Relaxed structures from a DFT study of one Rh atom on free-standing graphene with a six-atom hole (one ring) whose 6 rim atoms each carry one H

They can include metastable forms and reference structures, such as a clean host or a free molecule. Learned potentials proposed many of the starting structures, and made any amorphous part.

A slab (C66H6Rh, net moment 3 μB), relaxed in r2SCAN+rVV10:
73
Lattice="14.7285 0 0 -7.3642 12.7552 0 0 0 14" pbc="T T F"
H 1.602 0.999 5.905
H -5.768 11.749 5.924
C 3.699 0.724 6.414
C 2.458 1.425 6.413
C -4.908 11.329 6.433
C -3.667 12.031 6.422
C 6.144 0.71 6.616
C 4.928 1.43 6.567
C 2.454 2.837 6.608
C 4.91 2.834 6.646
C -4.91 9.919 6.639
C -2.437 11.325 6.577
C -1.22 12.045 6.62
C 8.586 0.707 6.736
C 7.365 1.416 6.69
C 7.361 2.837 6.714
C -0.002 2.888 6.735
C 3.672 3.539 6.678
C 6.136 3.544 6.706
C 1.218 3.556 6.682
C 1.223 4.971 6.724
C 3.675 4.961 6.739
C 6.135 4.958 6.75
C 2.453 5.674 6.742
C 8.588 7.784 6.75
C -3.693 9.216 6.699
C -1.228 9.211 6.715
C 8.582 9.2 6.721
C -2.454 9.922 6.66
C -0.003 9.919 6.722
C 0 11.34 6.696
C 1.222 12.048 6.739
C 11.039 0.721 6.808
H 13.155 0.91 6.837
C 9.811 1.421 6.774
C 12.222 1.447 6.818
H 0.018 1.811 6.775
C 9.814 2.835 6.77
C 12.257 2.83 6.793
C 8.584 3.545 6.751
C 11.037 3.546 6.781
C -1.217 3.55 6.764
C -1.23 4.968 6.757
C 8.585 4.957 6.762
C 11.039 4.964 6.773
C -2.461 5.675 6.768
C -0.005 5.673 6.75
C 4.902 5.668 6.76
C 7.358 5.662 6.765
C 9.817 5.667 6.767
C -2.463 7.088 6.76
C -0.006 7.094 6.759
C 2.453 7.088 6.767
C 4.903 7.08 6.781
C 7.36 7.083 6.771
C 9.818 7.082 6.756
C -3.689 7.794 6.752
C -1.229 7.797 6.751
C 1.221 7.799 6.763
C 3.675 7.791 6.785
C 6.134 7.787 6.782
C 1.22 9.21 6.759
C 3.673 9.21 6.802
C 6.147 9.205 6.804
C 2.45 9.92 6.784
C 4.893 9.926 6.825
C 7.363 9.868 6.787
H 7.384 10.944 6.844
C 2.447 11.335 6.784
C 4.858 11.309 6.841
C 3.675 12.034 6.817
H 5.79 11.846 6.861
Rh 2.642 0.009 8.095

A slab (C66H6Rh, net moment 3 μB), relaxed in r2SCAN+rVV10:
73
Lattice="14.7285 0 0 -7.3642 12.7552 0 0 0 14" pbc="T T F"
H 13.127 1.03 5.914
H 5.761 11.771 5.906
C 11.029 0.744 6.425
C 12.27 1.446 6.43
C 4.906 11.348 6.418
C 3.664 12.05 6.418
C 8.583 0.73 6.639
C 9.8 1.45 6.589
C 12.273 2.856 6.643
C 4.909 9.938 6.623
C 2.435 11.345 6.579
C 1.219 12.065 6.635
C 7.363 1.435 6.725
C 9.817 2.853 6.675
C -1.218 3.575 6.73
C 8.591 3.563 6.74
C 11.056 3.558 6.712
C 1.227 9.23 6.73
C 3.691 9.235 6.696
C 6.146 9.219 6.711
C 0.002 9.938 6.744
C 2.453 9.94 6.662
C -0.001 11.359 6.72
C 6.142 0.727 6.78
C 4.917 1.44 6.832
H -0.02 1.829 6.844
C 0 2.907 6.798
C 4.913 2.855 6.826
C 7.367 2.856 6.752
C 1.216 3.569 6.831
C 3.691 3.565 6.842
C 6.143 3.564 6.796
C -1.224 4.99 6.769
C 1.229 4.987 6.81
C 3.688 4.984 6.82
C 6.142 4.976 6.799
C 8.592 4.977 6.782
C 11.052 4.98 6.775
C -2.454 5.693 6.78
C 0.004 5.692 6.795
C 2.461 5.695 6.811
C 4.911 5.687 6.801
C 7.369 5.681 6.794
C 9.826 5.687 6.792
C -2.454 7.107 6.802
C 0.005 7.113 6.793
C 2.462 7.107 6.787
C 4.91 7.101 6.773
C 7.368 7.102 6.789
C 9.825 7.1 6.81
C -3.676 7.81 6.816
C -1.222 7.818 6.796
C 1.228 7.816 6.776
C 3.688 7.814 6.764
C 6.14 7.804 6.757
C 8.593 7.807 6.802
C -3.673 9.229 6.833
C -1.221 9.229 6.79
C 8.58 9.225 6.815
C -2.451 9.939 6.819
C 7.365 9.887 6.774
H 7.344 10.965 6.81
C -2.447 11.354 6.827
C -1.222 12.067 6.778
C 3.689 0.741 6.878
H 1.574 0.93 6.93
C 2.506 1.466 6.9
C 2.47 2.849 6.867
C -4.894 9.945 6.854
C -4.858 11.328 6.891
H -5.791 11.864 6.922
C -3.675 12.053 6.874
Rh 12.093 0.012 8.094

A slab (C66H6Rh, net moment 3 μB), relaxed in r2SCAN+rVV10:
73
Lattice="14.7285 0 0 -7.3642 12.7552 0 0 0 14" pbc="T T F"
H 1.707 0.88 6.319
H -0.101 1.916 6.337
C 2.475 1.424 6.985
C 2.469 2.841 6.998
C -0.006 2.855 7.005
C 1.223 3.559 7.005
C 3.681 3.539 7.144
C 3.671 0.708 7.18
C 4.904 2.824 7.223
C -1.224 3.533 7.203
C 1.223 4.958 7.152
C 3.677 4.958 7.218
C -0.008 5.659 7.235
C 2.453 5.665 7.221
C 6.127 0.695 7.316
C 4.898 1.409 7.251
C 7.351 1.402 7.34
C 7.354 2.823 7.331
C 12.257 2.817 7.299
C 6.131 3.531 7.291
C 8.578 3.531 7.349
C 11.032 3.531 7.323
C -1.231 4.947 7.267
C 6.132 4.946 7.314
C 11.037 4.949 7.33
C -2.463 5.655 7.327
C 4.901 5.66 7.302
C -2.464 7.068 7.345
C -0.009 7.076 7.299
C 2.449 7.075 7.306
C -1.234 7.782 7.336
C 1.216 7.784 7.321
C -1.233 9.196 7.348
C -2.464 9.907 7.344
C -2.46 11.321 7.31
C -3.69 12.025 7.276
C -1.234 12.034 7.322
C 8.575 0.693 7.37
C 11.033 0.707 7.407
H 13.161 0.891 7.41
C 9.803 1.406 7.373
C 12.214 1.434 7.39
C 9.81 2.821 7.352
C 8.581 4.943 7.353
C 7.355 5.649 7.356
C 9.813 5.654 7.356
C 4.898 7.069 7.361
C 7.355 7.069 7.392
C 9.814 7.067 7.377
C -3.689 7.774 7.367
C 3.671 7.777 7.364
C 6.129 7.773 7.407
C 8.582 7.773 7.404
C -3.686 9.194 7.364
C 1.212 9.195 7.361
C 3.665 9.196 7.412
C 8.572 9.187 7.43
C -4.907 9.91 7.391
C -0.012 9.904 7.355
C 2.442 9.906 7.399
C -4.867 11.296 7.363
C -0.012 11.326 7.355
C 2.438 11.32 7.412
H -5.812 11.844 7.37
C 1.211 12.034 7.381
C 3.668 12.018 7.441
C 6.138 9.187 7.452
C 7.354 9.85 7.467
C 4.886 9.91 7.454
H 7.353 10.93 7.483
C 4.851 11.294 7.471
H 5.787 11.834 7.479
Rh 0.51 0.876 7.681

A slab (C66H6Rh, net moment 3 μB), relaxed in r2SCAN+rVV10:
73
Lattice="14.7285 0 0 -7.3642 12.7552 0 0 0 14" pbc="T T F"
H 2.156 1.193 5.925
H -6.826 12.423 6.376
C 2.483 1.363 6.958
H 0 1.797 7.129
C 3.749 0.684 7.25
C 2.459 2.811 7.275
C -0.001 2.873 7.317
C 1.233 3.53 7.345
C 4.937 1.399 7.396
C 4.922 2.821 7.426
C 3.673 3.511 7.427
C -3.633 12.033 7.398
C 6.163 0.69 7.507
C 7.372 2.824 7.549
C 12.262 2.817 7.524
C -1.214 3.533 7.45
C 6.139 3.529 7.517
C 1.233 4.948 7.487
C 3.679 4.937 7.541
C -1.225 4.953 7.517
C 0.005 5.653 7.533
C -2.418 11.318 7.491
C -4.876 11.374 7.544
C -1.199 12.032 7.522
C 8.599 0.695 7.611
H 13.166 0.895 7.616
C 7.379 1.403 7.559
C 9.822 1.41 7.615
C 12.231 1.432 7.598
C 9.822 2.825 7.581
C 8.59 3.536 7.573
C 11.043 3.538 7.552
C 6.141 4.947 7.579
C 8.592 4.953 7.587
C 11.045 4.959 7.557
C 4.905 5.648 7.602
C -2.456 5.666 7.559
C 2.459 5.65 7.556
C 7.364 5.656 7.615
C 9.821 5.667 7.585
C -2.458 7.084 7.588
C 0.004 7.073 7.594
C 2.458 7.066 7.638
C 9.821 7.085 7.614
C -3.684 7.802 7.608
C -1.221 7.783 7.598
C 1.229 7.777 7.635
C -3.685 9.229 7.6
C -1.218 9.196 7.597
C -2.443 9.911 7.565
C 0.009 9.901 7.619
C -4.914 9.966 7.639
C 0.02 11.322 7.599
C 1.236 12.031 7.639
C 11.051 0.708 7.651
C 4.906 7.061 7.679
C 7.367 7.078 7.677
C 3.68 7.77 7.701
C 6.136 7.773 7.724
C 8.593 7.792 7.672
C 1.229 9.191 7.661
C 8.586 9.212 7.748
C 2.457 9.902 7.713
C 2.458 11.318 7.702
C 3.685 12.019 7.728
Rh -6.244 12.75 7.744
C 3.677 9.189 7.755
C 6.144 9.187 7.833
C 4.895 9.907 7.821
C 4.863 11.294 7.8
H 5.799 11.83 7.802
C 7.364 9.846 7.904
H 7.371 10.922 8.075

A slab (C66H6Rh, net moment 3 μB), relaxed in r2SCAN+rVV10:
73
Lattice="14.7285 0 0 -7.3642 12.7552 0 0 0 14" pbc="T T F"
H -6.421 12.014 5.471
H 0.015 1.821 7.007
Rh -6.77 11.847 6.973
H 13.166 0.913 7.12
C 12.231 1.45 7.148
C 12.269 2.834 7.14
C 0.009 2.897 7.087
C -1.209 3.556 7.128
C 1.223 3.561 7.139
C 3.694 3.554 7.148
C 3.675 0.714 7.198
C 6.135 0.708 7.195
C 8.587 0.712 7.206
C 11.049 0.729 7.201
C 4.908 1.419 7.173
C 7.362 1.418 7.189
C 9.816 1.425 7.195
C 2.503 1.453 7.221
C 2.47 2.837 7.16
C 4.911 2.837 7.159
C 7.366 2.84 7.179
C 9.822 2.838 7.181
C 8.591 3.55 7.186
C 11.047 3.546 7.173
C 6.143 3.551 7.17
C -1.215 4.968 7.18
C 1.237 4.975 7.171
C 3.695 4.975 7.162
C 6.145 4.965 7.187
C 8.598 4.961 7.21
C 11.056 4.963 7.202
C -2.444 5.67 7.216
C 0.011 5.677 7.19
C 2.468 5.683 7.182
C 4.919 5.685 7.185
C 7.372 5.675 7.225
C 9.833 5.665 7.228
C 0.013 7.095 7.224
C 2.467 7.093 7.213
C 4.923 7.102 7.223
C 1.237 7.802 7.229
C 3.694 7.802 7.238
C 1.233 9.216 7.244
C 0.008 9.922 7.25
C -4.93 11.29 7.239
C -0.005 11.343 7.239
C 2.454 11.341 7.246
C -3.722 12.028 7.236
C -1.238 12.047 7.235
C 1.222 12.051 7.226
C -2.437 7.079 7.262
C 7.377 7.087 7.287
C 9.843 7.074 7.283
C -3.661 7.778 7.31
C -1.212 7.797 7.256
C 6.156 7.821 7.283
C 8.613 7.781 7.332
C -3.652 9.193 7.348
C -1.214 9.212 7.267
C 3.689 9.216 7.278
C -2.444 9.916 7.295
C 2.464 9.926 7.257
C 4.918 9.928 7.347
C -2.475 11.333 7.267
C 4.869 11.321 7.336
C 3.688 12.042 7.259
H 1.565 0.907 7.357
C 6.16 9.229 7.389
C 8.636 9.172 7.442
C -4.876 9.886 7.375
H 5.808 11.867 7.421
C 7.418 9.941 7.585
H 7.407 10.559 8.529

A slab (C66H6Rh, net moment 3 μB), relaxed in r2SCAN+rVV10:
73
Lattice="14.7285 0 0 -7.3642 12.7552 0 0 0 14" pbc="T T F"
Rh 1.024 0.011 6.317
C 11.04 0.722 6.599
H 13.157 0.903 6.596
C 9.811 1.422 6.627
C 12.221 1.444 6.592
H -0.002 1.801 6.644
C 9.814 2.836 6.634
C 12.256 2.831 6.607
C -0.002 2.894 6.65
C 11.036 3.547 6.622
C -1.223 3.552 6.632
C -1.232 4.967 6.65
C 11.04 4.967 6.637
C -2.463 5.675 6.644
C 2.452 7.083 6.647
C 4.901 7.08 6.634
C 7.361 7.085 6.648
C 1.22 7.794 6.649
C 3.676 7.788 6.625
C 6.133 7.787 6.632
C 1.219 9.209 6.649
C 3.672 9.207 6.604
C 6.142 9.202 6.602
C 2.449 9.918 6.621
C 4.891 9.924 6.582
C 7.361 9.861 6.609
H 7.364 10.953 6.585
C 2.446 11.332 6.619
C 4.856 11.31 6.574
H 5.791 11.851 6.576
C 3.675 12.032 6.592
C 8.585 0.708 6.662
C 7.365 1.415 6.71
C 7.363 2.838 6.695
C 1.218 3.548 6.726
C 3.683 3.538 6.743
C 6.137 3.545 6.71
C 8.583 3.546 6.658
C 1.224 4.966 6.692
C 3.679 4.959 6.68
C 6.136 4.958 6.669
C 8.585 4.96 6.654
C -0.003 5.669 6.661
C 2.454 5.67 6.677
C 4.903 5.666 6.659
C 7.36 5.664 6.653
C 9.816 5.672 6.65
C -2.461 7.089 6.658
C -0.004 7.09 6.655
C 9.818 7.085 6.67
C -3.685 7.796 6.672
C -1.229 7.797 6.666
C 8.587 7.79 6.674
C -3.682 9.217 6.727
C -1.228 9.21 6.703
C 8.582 9.207 6.695
C -0.002 9.917 6.688
C 0.001 11.34 6.706
C 1.22 12.046 6.66
C 6.146 0.706 6.785
C 2.462 2.826 6.816
C 4.911 2.836 6.773
C -4.904 9.93 6.789
C -2.454 9.919 6.762
C -2.446 11.336 6.846
C -1.219 12.048 6.783
C 4.918 1.419 6.853
C 3.708 0.718 6.998
C 2.484 1.433 7.013
C -4.883 11.324 6.984
C -3.658 12.036 6.988
H -5.747 11.712 7.649
H 1.631 1.041 7.683

A slab (C66H6Rh, net moment 3 μB), relaxed in r2SCAN+rVV10:
73
Lattice="14.7285 0 0 -7.3642 12.7552 0 0 0 14" pbc="T T F"
H 5.505 11.751 5.899
H -0.006 1.83 6.634
C 4.894 11.366 6.838
C 7.362 1.417 6.949
C 9.807 1.42 6.943
C 7.368 2.839 6.925
C 9.82 2.833 6.933
C 0.007 2.891 6.903
C 6.147 3.549 6.933
C 8.595 3.545 6.921
C 11.058 3.526 6.945
C 6.146 4.963 6.934
C 8.596 4.96 6.923
C 7.372 5.668 6.93
C 9.831 5.664 6.944
C 7.37 7.089 6.949
H -5.79 11.842 6.911
Rh 13.827 0.003 7.002
C 3.69 0.722 7.002
C 6.142 0.709 6.981
C 8.581 0.707 6.962
C 11.016 0.707 7.005
C 2.51 1.447 7.027
C 4.918 1.423 6.97
C 2.476 2.831 6.983
C 4.917 2.838 6.953
C 12.279 2.809 7.013
C -1.218 3.541 7.006
C 1.226 3.549 6.987
C 3.696 3.55 6.969
C 3.692 4.969 6.991
C 11.057 4.952 6.962
C -2.45 5.665 7.033
C 2.466 5.676 7.048
C 4.915 5.675 6.965
C 4.914 7.09 6.985
C 9.83 7.079 6.975
C -3.672 7.787 7.033
C 6.143 7.795 6.962
C 8.599 7.791 6.968
C 6.146 9.215 7.008
C 8.589 9.207 7.036
C -4.888 9.924 7.042
C 4.915 9.947 6.991
C -4.854 11.309 6.998
C -3.675 12.034 7.022
C -1.222 12.047 7.033
C 1.217 12.049 7.036
C 3.652 12.049 6.983
H 1.575 0.913 7.117
C -1.221 4.96 7.056
C 1.235 4.965 7.055
C 0.006 5.666 7.072
C -2.449 7.081 7.056
C 0.008 7.088 7.09
C 2.467 7.092 7.074
C -1.219 7.793 7.086
C 1.232 7.796 7.094
C 3.693 7.803 7.052
C -3.669 9.206 7.056
C -1.217 9.207 7.086
C 1.231 9.211 7.089
C 3.694 9.23 7.061
C -2.448 9.918 7.069
C 0.003 9.917 7.086
C 2.455 9.923 7.069
C 7.37 9.866 7.116
C -2.446 11.333 7.051
C -0.002 11.339 7.059
C 2.443 11.336 7.052
C 12.258 1.388 7.156
H 7.356 10.927 7.389
H 12.864 0.997 8.1

A slab (C66H6Rh, net moment 3 μB), relaxed in r2SCAN+rVV10:
73
Lattice="14.7285 0 0 -7.3642 12.7552 0 0 0 14" pbc="T T F"
H -6.255 12.302 5.469
H 5.789 11.824 7.001
Rh -6.285 12.688 6.971
C 11.039 0.705 7.136
H 13.152 0.888 7.119
C 12.219 1.43 7.147
C 6.129 7.771 7.143
C 4.887 9.907 7.131
C 4.854 11.291 7.08
C 3.675 12.016 7.121
C 8.59 0.691 7.198
C 7.37 1.399 7.225
C 9.812 1.407 7.17
C 7.362 2.821 7.209
C 9.812 2.822 7.179
C 12.252 2.814 7.2
C 6.13 3.526 7.226
C 8.581 3.532 7.186
C 11.033 3.534 7.194
C 3.67 4.933 7.223
C 6.132 4.943 7.187
C 8.583 4.948 7.179
C -1.235 4.952 7.245
C 11.036 4.955 7.205
C 2.45 5.647 7.236
C 4.896 5.645 7.183
C -2.466 5.664 7.223
C 7.355 5.652 7.169
C 9.813 5.662 7.188
C -2.467 7.08 7.235
C -0.005 7.071 7.239
C 2.45 7.064 7.208
C 4.898 7.06 7.158
C 7.358 7.075 7.156
C 9.814 7.08 7.192
C -3.693 7.796 7.231
C -1.229 7.78 7.244
C 1.221 7.775 7.223
C 3.672 7.769 7.176
C 8.585 7.787 7.168
C 1.221 9.189 7.217
C 3.669 9.188 7.163
C 6.137 9.19 7.152
C 8.578 9.208 7.191
C 0.001 9.898 7.249
C 2.449 9.899 7.182
C 7.352 9.853 7.211
C -4.918 9.957 7.23
C 2.449 11.315 7.173
C -4.883 11.372 7.234
C 1.227 12.029 7.209
C 6.155 0.686 7.28
C 4.927 1.397 7.332
C 4.911 2.815 7.288
C -0.01 2.87 7.338
C -1.225 3.532 7.259
C 1.221 3.524 7.348
C 3.664 3.506 7.284
C 1.222 4.944 7.277
C -0.005 5.65 7.254
C -3.693 9.224 7.261
C -1.226 9.193 7.261
C -2.45 9.906 7.29
H 7.355 10.938 7.344
C -2.428 11.313 7.343
C 0.011 11.319 7.256
C -1.207 12.028 7.306
C 3.735 0.682 7.442
H -0.014 1.784 7.425
C 2.447 2.798 7.391
C -3.64 12.027 7.372
C 2.46 1.352 7.587
H 1.919 1.051 8.531
